Relaxed structures: amorphous Mg50Y35Hf15 oxide

A learned potential made each cell by melting and quenching, and DFT then relaxed it at 0 K.

A cell of the glass, with its volume free (Hf6Mg22O58Y16), relaxed in r2SCAN+rVV10:
102
Lattice="10.8434 0 0 0 10.8434 0 0 0 10.8434" pbc="T T T"
O 7.434 3.586 0.209
O 9.996 4.631 0.198
Y 4.433 8.033 0.225
Mg 3.765 4.687 0.301
Y 3.614 0.508 0.446
Y 1.044 8.695 0.384
Mg 9.594 0.804 0.574
O 7.868 6.608 0.739
Y 0.895 3.309 0.77
O 4.908 6.032 1.087
Hf 6.245 2.23 1.25
O 4.44 3.173 1.271
Mg 9.734 6.221 1.293
O 6.047 9.01 1.335
O 7.683 0.678 1.44
O 2.951 9.282 1.462
O 10.675 10.159 1.546
O 1.971 1.504 1.562
Mg 8.758 3.735 1.72
O 0.206 7.42 2.034
O 10.067 2.215 2.082
O 4.967 0.783 2.189
Mg 7.061 7.561 2.214
O 1.668 4.552 2.495
Mg 0.547 0.779 2.793
Mg 6.525 10.395 2.796
O 9.371 5.148 2.906
Mg 4.852 5.519 2.938
O 7.274 3.12 3.018
O 8.131 8.968 3.078
Y 3.288 2.388 3.16
Mg 1.577 6.484 3.225
Hf 10.141 8.922 3.188
Mg 8.825 1.609 3.716
Mg 0.051 4.18 3.707
O 6.439 6.404 3.722
Y 3.118 9.489 3.672
O 4.573 3.985 4.065
Mg 7.839 4.981 4.055
O 3.636 6.727 4.083
O 1.308 8.34 4.141
O 9.988 10.766 4.098
O 1.868 0.314 4.214
O 7.123 0.6 4.539
O 5.29 9.145 4.495
O 4.375 1.266 4.721
O 9.873 2.898 4.84
Y 6.049 2.608 4.926
O 2.031 3.013 4.975
O 0.841 5.617 4.996
O 9.653 8.042 4.986
Hf 5.384 7.251 5.323
Y 3.004 4.885 5.438
Y 8.033 9.542 5.399
Mg 5.244 10.68 5.712
Mg 0.149 0.047 5.817
Mg 2.67 1.286 5.823
O 7.457 4.653 5.929
Hf 0.524 7.488 5.932
O 7.095 7.663 6.364
Y 0.333 3.338 6.45
O 4.838 5.61 6.565
O 0.815 9.306 6.798
O 9.287 10.543 6.843
Mg 8.381 6.18 6.937
O 3.607 10.754 6.875
O 5.038 2.606 7.017
O 0.989 1.384 7.052
O 4.47 8.077 7.099
O 2.095 7.026 7.26
O 6.464 10.519 7.345
O 2.282 4.528 7.512
O 10.072 7.041 7.467
Y 6.318 4.17 7.74
Mg 8.12 0.722 7.955
Mg 6.211 8.507 8.025
Y 2.649 9.205 8.011
O 10.267 4.35 8.15
Hf 3.912 6.372 8.239
O 7.794 2.569 8.279
Y 4.865 0.917 8.377
Y 9.961 9.244 8.509
Mg 3.087 3.457 8.846
O 7.836 5.379 8.908
Y 0.791 5.888 8.94
Mg 1.022 1.122 8.997
O 7.838 8.606 9.102
O 4.669 4.625 9.3
O 5.484 7.08 9.335
O 2.93 1.62 9.419
Hf 9.041 3.584 9.505
O 1.076 10.05 9.491
O 8.892 0.057 9.703
O 4.457 9.826 9.672
Mg 8.53 6.988 9.81
O 2.664 7.357 9.771
O 10.501 2.162 10.042
O 10.431 7.453 10.117
O 2.069 4.483 10.232
O 5.759 1.208 10.387
Mg 6.438 5.535 10.6
Y 7.022 10.16 10.561

A cell of the glass, with its volume free (Hf7Mg21O56Y14), relaxed in r2SCAN+rVV10:
98
Lattice="10.7475 0 0 0 10.7475 0 0 0 10.7475" pbc="T T T"
O 2.926 1.684 0.006
Y 1.564 3.615 0.035
O 0.859 10.665 0.135
O 5.11 10.383 0.295
O 8.283 7.887 0.36
Hf 4.945 1.67 0.578
Mg 9.846 1.589 0.716
Y 4.236 5.612 0.7
O 10.689 4.938 1.027
Hf 9.96 6.824 0.951
O 8.631 0.191 1.234
O 8.596 3.154 1.235
Mg 4.54 8.73 1.23
Mg 6.733 3.881 1.273
Mg 1.923 8.337 1.287
Mg 6.998 6.833 1.638
Hf 1.853 0.739 1.728
O 0.6 2.322 1.836
O 2.664 4.399 1.852
O 3.295 7.095 2.022
O 3.026 9.807 1.996
O 6.13 2.154 2.1
O 5.783 5.323 2.346
O 8.725 6.019 2.504
O 0.473 7.517 2.51
O 5.96 8.203 2.519
Mg 7.794 1.22 2.643
O 3.504 1.759 2.571
Hf 9.545 4.007 2.823
Mg 1.64 5.891 2.825
O 0.95 10.604 3.319
Mg 4.645 6.865 3.525
Hf 3.051 3.521 3.647
O 9.172 2.14 3.672
O 6.64 0.168 3.823
Mg 5.131 1.436 3.843
O 0.448 4.513 3.836
Mg 3.015 9.946 4.011
Mg 6.174 4.657 4.169
Y 10.584 8.828 4.203
Hf 6.47 9.044 4.256
O 8.059 4.275 4.379
O 4.817 3.314 4.484
O 2.973 5.556 4.45
Y 0.098 1.381 4.634
O 4.305 8.492 4.635
O 8.406 8.527 4.586
O 1.97 2.581 5.021
O 6.271 6.502 4.956
Y 8.635 6.309 5.097
O 4.02 0.452 5.182
O 0.071 7.057 5.442
O 1.821 9.26 5.433
Y 2.483 7.274 5.812
Mg 8.56 3.286 6.032
O 10.014 10.452 5.988
Y 0.785 4.4 6.116
O 10.331 2.559 6.346
O 6.329 9.281 6.294
Mg 4.404 9.606 6.38
O 9.49 4.98 6.68
Y 3.138 1.749 6.802
Mg 6.02 7.184 6.787
Mg 0.813 9.769 6.955
Y 8.335 9.353 7.093
O 8.225 7.212 7.321
O 4.109 7.652 7.365
O 7.709 2.223 7.492
O 1.679 6.086 7.464
O 4.834 2.922 7.709
O 2.102 3.463 7.709
Mg 10.213 6.64 7.657
O 1.45 0.557 7.916
Mg 5.948 1.152 7.909
O 4.305 0.042 7.973
Y 3.601 4.925 8.024
Y 10.063 1.499 8.141
O 6.008 5.734 8.229
O 0.342 8.417 8.196
Y 6.529 3.616 8.898
O 6.755 8.689 8.85
O 9.044 10.417 8.983
Mg 1.76 7.216 9.228
Mg 4.842 8.212 9.171
Hf 7.507 6.794 9.377
O 9.533 6.144 9.561
Y 2.783 10.568 9.554
O 6.413 1.485 9.835
O 10.372 2.753 9.867
O 2.674 5.414 9.907
Mg 10.5 9.361 9.854
O 3.133 8.481 10.103
Mg 9.3 4.302 10.431
O 7.433 4.991 10.464
Y 7.319 10.124 10.532
O 5.089 3.636 10.703
O 5.663 7.182 10.716
O 0.605 7.832 10.725

A cell of the glass, with its volume free (Hf6Mg22O58Y16), relaxed in r2SCAN+rVV10:
102
Lattice="10.9236 0 0 0 10.9236 0 0 0 10.9236" pbc="T T T"
Hf 2.684 7.024 0.123
O 6.476 8.035 0.414
Mg 5.721 9.879 0.514
Y 0.222 4.219 0.584
Y 5.805 4.16 0.59
O 3.792 8.715 0.674
Y 8.528 1.242 0.826
Y 3.413 1.805 0.783
Y 8.237 6.657 0.819
O 1.631 0.08 0.892
O 10.509 2.072 0.868
O 1.624 5.774 1.128
O 4.396 6.058 1.087
Y 0.043 9.025 1.388
O 7.423 10.402 1.47
O 4.693 0.251 1.586
O 1.854 2.967 1.883
O 4.546 3.257 2.132
O 7.259 4.923 2.093
Mg 5.126 7.644 2.065
Mg 3.135 9.986 2.267
Hf 0.772 1.391 2.514
O 10.292 4.574 2.533
Y 2.893 4.77 2.655
O 9.605 7.562 2.67
O 10.271 10.702 2.736
Mg 8.168 9.116 2.804
Mg 6.394 0.537 2.876
O 8.024 1.865 2.924
O 1.565 8.644 2.93
Mg 8.615 3.714 2.982
O 6.789 7.676 3.122
O 2.241 0.395 3.505
O 4.207 8.88 3.586
O 1.515 6.053 3.91
Hf 10.387 6.074 3.868
Mg 4.609 2.65 3.999
O 4.284 6.275 4.042
Y 6.688 5.673 4.118
Mg 9.242 0.822 4.348
O 0.078 2.005 4.31
Mg 0.76 10.028 4.272
O 5.237 0.918 4.391
Hf 2.662 7.692 4.416
O 7.564 10.203 4.387
O 2.833 3.411 4.579
O 8.711 4.952 4.576
Y 5.99 8.749 4.928
O 5.724 3.875 5.055
Mg 3.601 10.883 5.059
O 2.203 9.37 5.478
O 10.55 7.187 5.566
O 10.329 10.46 5.616
Hf 1.299 2.654 5.85
Y 3.818 4.947 5.861
O 7.193 7.199 5.927
O 8.526 1.941 6.04
O 0.168 4.321 6.019
Y 6.643 0.731 6.126
Mg 9.207 3.832 6.149
O 2.694 6.788 6.328
O 2.714 1.148 6.405
O 5.05 10.047 6.383
Y 9.267 8.691 6.461
Mg 0.761 6.088 6.725
Mg 6.371 3.707 6.908
Mg 9.574 0.629 7.222
O 2.546 3.835 7.293
O 5.345 5.339 7.323
Y 1.588 10.249 7.37
O 7.954 10.315 7.371
O 0.352 1.584 7.544
O 5.69 2.053 7.647
O 8.013 4.537 7.608
Hf 7.025 6.445 7.819
Mg 3.668 7.319 7.931
O 10.662 9.37 8.156
Y 3.489 2.159 8.271
Mg 5.03 9.663 8.272
O 8.618 7.575 8.365
O 5.632 7.807 8.449
O 3.153 9.086 8.535
O 0.764 6.196 8.647
Mg 2.034 4.813 8.918
O 2.471 0.559 9.316
Mg 10.63 7.679 9.324
Mg 6.219 1.644 9.495
O 3.497 6.151 9.483
Y 8.138 9.538 9.485
Mg 8.228 4.281 9.558
O 6.057 10.626 9.653
O 9.289 0.491 9.773
Y 0.458 1.327 9.804
O 1.621 3.205 9.954
O 6.778 5.594 9.955
O 4.648 2.658 10.178
Mg 5.38 6.917 10.208
Mg 2.585 9.809 10.305
O 7.416 2.763 10.571
O 9.469 5.214 10.648
O 1.256 8.363 10.612
O 9.435 8.354 10.894

A cell of the glass, with its volume free (Hf7Mg21O56Y14), relaxed in r2SCAN+rVV10:
98
Lattice="10.7095 0 0 0 10.7095 0 0 0 10.7095" pbc="T T T"
O 1.935 0.366 0.129
Y 7.792 2.312 0.139
Y 7.429 5.585 0.076
O 9.973 2.317 0.155
Y 8.367 8.971 0.365
Mg 4.58 4.03 0.519
Hf 3.881 6.965 0.634
O 10.179 9.971 0.623
O 2.239 8.25 0.917
O 6.335 3.664 1.093
O 3.23 2.737 1.265
O 0.646 4.564 1.43
O 5.54 0.555 1.507
O 7.786 7.168 1.609
O 8.647 4.389 1.686
O 3.542 5.312 1.781
Mg 10.012 3.047 1.923
Y 1.133 9.909 1.965
Y 9.71 6.113 2.343
O 4.915 7.557 2.374
Mg 4.018 1.437 2.507
O 7.908 9.561 2.456
O 8.392 1.875 2.63
Hf 2.151 3.92 2.577
Hf 6.84 0.477 3.04
O 0.018 8.176 2.967
O 2.908 10.6 3.118
Y 6.994 3.896 3.221
Hf 6.824 7.766 3.319
Mg 4.119 9.144 3.348
O 0.338 2.946 3.573
Mg 4.024 6.137 3.655
O 7.596 5.92 3.818
Mg 9.408 9.497 3.815
O 5.737 2.016 3.918
O 2.943 2.468 3.948
O 0.049 0.209 3.99
O 2.211 5.314 4.023
O 5.847 9.684 4.021
O 5.079 4.644 4.406
O 10.357 5.723 4.518
O 3.204 7.933 4.533
Mg 1.906 0.825 4.561
Hf 9.612 1.883 4.578
Y 1.123 7.355 4.68
O 8.259 8.271 4.739
O 8.034 0.456 4.959
O 8.129 3.212 5.106
O 5.685 7.297 5.164
Mg 8.789 6.496 5.27
Hf 4.352 2.978 5.364
Y 1.018 4.455 5.788
Mg 6.847 1.865 5.861
Mg 6.125 5.518 6.07
Y 6.921 9.378 6.069
O 4.992 1.202 6.348
O 10.436 2.649 6.301
Hf 3.999 7.61 6.413
O 0.036 7.943 6.44
O 1.96 0.424 6.464
O 2.812 3.389 6.61
O 2.428 6.172 6.567
O 5.812 3.633 6.739
O 7.95 5.904 6.882
Mg 3.792 10.592 7.149
Y 8.559 3.823 7.311
O 5.202 9.004 7.348
Mg 0.609 9.688 7.311
Mg 1.118 1.856 7.541
O 2.646 8.779 7.495
O 4.927 6.25 7.574
O 8.413 9.256 7.596
O 7.487 1.807 7.79
O 10.628 5.272 7.818
Mg 1.367 7.071 7.871
Mg 5.456 2.111 8.131
Y 9.231 7.302 8.208
O 10.533 0.53 8.339
Y 3.467 4.729 8.335
Mg 8.562 0.286 8.375
Mg 5.685 7.547 8.9
O 4.128 0.476 9.08
O 1.62 3.014 9.113
O 0.527 8.41 9.054
O 4.496 3.185 9.455
O 8.402 4.05 9.492
O 7.498 7.471 9.557
O 2.403 6.309 9.716
Y 2.69 9.437 9.653
Y 0.016 4.289 9.942
O 7.46 0.145 10.146
Mg 3.003 1.94 10.122
Mg 0.125 0.727 10.227
O 5.203 5.875 10.322
O 4.682 8.624 10.3
Mg 5.497 10.486 10.385
Mg 0.847 7.304 10.605
O 9.861 6.43 10.655

A cell of the glass, with its volume free (Hf6Mg22O58Y16), relaxed in r2SCAN+rVV10:
102
Lattice="10.8881 0 0 0 10.8881 0 0 0 10.8881" pbc="T T T"
Mg 3.651 2.288 0.043
O 10.062 9.653 0.104
Y 6.6 7.579 0.178
O 1.992 9.497 0.189
Mg 1.743 4.921 0.258
Mg 6.836 1.329 0.37
O 4.341 7.886 0.36
O 10.259 1.67 0.574
O 8.496 6.06 0.579
Y 4.113 10.176 0.608
Hf 0.772 0.247 0.724
O 7.47 3.023 0.979
O 5.932 5.52 1.012
O 3.666 4.044 1.13
Mg 0.612 8.323 1.057
O 2.002 6.767 1.162
O 2.335 1.311 1.369
O 5.175 1.345 1.419
O 7.92 0.379 1.762
Mg 8.958 2.069 1.938
Mg 9.143 9.731 1.934
O 7.646 8.414 2.048
O 0.836 4.251 2.154
Y 5.811 3.667 2.32
Y 4.027 7.013 2.319
O 10.43 7.48 2.448
O 0.303 10.071 2.425
Mg 1.011 6.115 2.674
O 4.082 9.229 2.745
Y 2.584 3.05 2.824
Y 8.479 6.426 2.797
Mg 6.374 0.618 2.944
O 8.448 4.224 3.305
O 10.385 1.914 3.378
O 5.981 6.737 3.539
Hf 10.352 3.831 3.908
Mg 6.882 8.478 3.88
O 6.394 2.224 4.005
O 4.282 4.001 4.002
O 2.63 6.382 3.958
Y 0.931 0.408 4.222
O 3.309 1 4.256
O 10.867 5.806 4.379
O 6.094 10.184 4.374
Y 10.801 8.229 4.552
Hf 3.984 9.952 4.572
O 1.438 3.534 4.783
O 8.578 7.748 4.777
O 2.016 9.433 4.934
O 10.03 10.194 4.995
Mg 7.683 3.094 5.227
Y 5.175 5.881 5.344
Y 4.682 2.429 5.544
Hf 1.733 5.487 5.516
O 9.584 3.566 5.731
O 4.372 8.324 5.854
Mg 6.587 10.845 6.123
O 6.166 4.038 6.276
O 0.966 0.879 6.429
O 1.056 7.182 6.441
O 7.688 1.488 6.499
Mg 1.024 2.772 6.54
Mg 2.525 8.37 6.515
O 3.447 5.489 6.678
O 4.752 0.325 6.809
Y 9.73 0.524 6.752
O 6.536 6.778 6.844
Y 8.425 7.865 7.035
O 3.015 2.564 7.104
O 1.027 4.528 7.38
Mg 9.726 4.406 7.499
O 6.986 9.594 7.548
O 9.77 6.315 7.868
Y 2.688 0.484 8.015
O 9.889 2.43 8.034
Y 5.246 8.229 8.002
O 9.791 9.658 8.02
Mg 6.343 5.119 8.054
Mg 7.873 2.502 8.218
Hf 3.148 4.176 8.315
Mg 0.959 6.3 8.294
O 2.841 8.999 8.337
Mg 5.668 0.277 8.74
O 8.005 4.38 8.869
O 4.928 3.961 9.139
O 5.658 6.55 9.301
Mg 0.451 9.474 9.276
O 7.297 1.119 9.402
O 8.153 7.846 9.442
O 0.957 0.528 9.485
O 2.714 5.872 9.479
Y 8.303 10.012 9.628
O 4.044 0.76 9.72
Y 0.102 2.714 9.803
O 0.474 7.579 9.82
O 2.222 3.208 9.852
Hf 9.64 6.495 9.887
O 10.867 4.903 10.066
O 6.019 9.671 10.145
Mg 2.598 7.723 10.252
Mg 4.547 5.418 10.492
Mg 7.439 4.556 10.773

A cell of the glass, with its volume free (Hf7Mg21O56Y14), relaxed in r2SCAN+rVV10:
98
Lattice="10.8682 0 0 0 10.8682 0 0 0 10.8682" pbc="T T T"
Mg 9.735 0.014 0.033
O 7.699 10.482 0.044
O 3.872 8.423 0.107
O 3.098 0.447 0.301
O 9.042 1.972 0.539
O 0.115 4.195 0.594
Hf 4.372 2.128 0.739
Y 7.92 8.328 0.685
O 2.649 5.319 0.885
O 0.931 7.806 0.92
Hf 7.231 1.302 0.974
Mg 10.761 6.142 0.952
Y 7.007 5.033 1.088
Mg 2.774 7.207 1.233
O 8.861 6.484 1.348
Mg 4.032 9.907 1.416
O 5.402 0.459 1.606
Y 1.366 0.84 1.746
O 5.986 3.074 1.718
Mg 9.757 3.199 1.801
O 10.396 10.362 1.96
O 2.999 2.514 2.235
Hf 1.661 4.174 2.173
O 5.749 6.295 2.272
Mg 0.743 8.783 2.574
O 8.339 4.143 2.66
O 7.754 8.922 2.767
O 0.359 2.539 2.875
O 0.241 5.556 2.89
O 4.947 9.026 2.9
O 2.363 10.001 2.917
O 7.876 0.978 2.999
Mg 9.181 5.816 3.19
O 2.656 7.259 3.277
Mg 6.311 7.704 3.429
Mg 4.339 5.882 3.6
Hf 9.19 10.228 3.629
Y 6.047 10.722 3.709
O 2.688 4.684 3.812
Y 6.892 3.148 4.004
Mg 3.856 3.129 4.149
O 10.428 8.628 4.175
Hf 3.483 8.8 4.303
O 5.204 1.705 4.405
O 5.305 4.489 4.62
Mg 10.352 2.441 4.667
Y 1.223 6.167 4.807
O 10.176 0.502 5.019
O 8.687 6.032 5.015
O 5.006 7.36 5.013
O 7.669 9.801 5.191
O 8.515 2.756 5.425
O 4.679 10.086 5.452
O 0.206 4.063 5.726
O 2.304 8.532 5.92
Y 9.262 7.875 5.973
Mg 9.135 4.468 6.13
O 3.465 3.111 6.161
Y 4.296 1.142 6.493
O 2.519 5.742 6.52
Y 0.803 10.11 6.562
Y 8.276 0.776 6.697
Mg 1.616 3.106 6.679
Y 4.571 4.889 6.687
O 0.251 7.071 6.682
Y 5.925 8.713 6.717
O 1.771 1.128 6.981
O 6.191 1.761 7.324
O 9.692 9.811 7.263
O 7.762 7.553 7.629
O 6.535 4.698 7.706
Mg 0.437 5.375 7.73
Hf 2.494 7.352 7.753
O 9.443 4.997 8.033
O 6.944 10.126 7.989
O 4.333 8.311 8.169
O 8.758 1.911 8.445
O 4.031 0.366 8.578
O 1.163 3.606 8.557
O 1.68 9.193 8.599
Mg 8.487 9.211 8.629
Mg 7.01 2.946 8.701
Hf 7.734 5.801 8.722
O 3.844 5.861 8.741
Mg 5.927 0.533 8.924
Y 2.174 1.516 9.222
O 1.259 6.483 9.184
Mg 3.428 9.63 9.444
Y 10.002 3.151 9.649
Mg 2.48 4.816 9.801
Mg 4.849 7.179 9.777
Mg 0.551 8.235 9.908
O 7.914 4.258 10.067
O 6.074 1.932 10.242
O 3.393 3.061 10.174
O 9.593 8.85 10.169
O 6.735 6.837 10.251
O 0.475 1.114 10.497
